Relaxed crystal structures

ReNi7 (Fm-3m), relaxed in r2SCAN:
{"group": "Fm-3m", "cell": {"a": 7.068}, "sites": [["Re", "4a", 0, 0, 0], ["Ni", "4b", 0.5, 0.5, 0.5], ["Ni", "24d", 0, 0.25, 0.25]]}

Ni7Al (Fm-3m), relaxed in r2SCAN:
{"group": "Fm-3m", "cell": {"a": 7.008}, "sites": [["Al", "4a", 0, 0, 0], ["Ni", "4b", 0.5, 0.5, 0.5], ["Ni", "24d", 0, 0.25, 0.25]]}

TcNi7 (Fm-3m), relaxed in r2SCAN:
{"group": "Fm-3m", "cell": {"a": 7.09}, "sites": [["Tc", "4a", 0, 0, 0], ["Ni", "4b", 0.5, 0.5, 0.5], ["Ni", "24d", 0, 0.25, 0.25]]}

MnPt7 (Fm-3m), relaxed in r2SCAN:
{"group": "Fm-3m", "cell": {"a": 7.859}, "sites": [["Mn", "4a", 0, 0, 0], ["Pt", "4b", 0.5, 0.5, 0.5], ["Pt", "24d", 0, 0.25, 0.25]]}
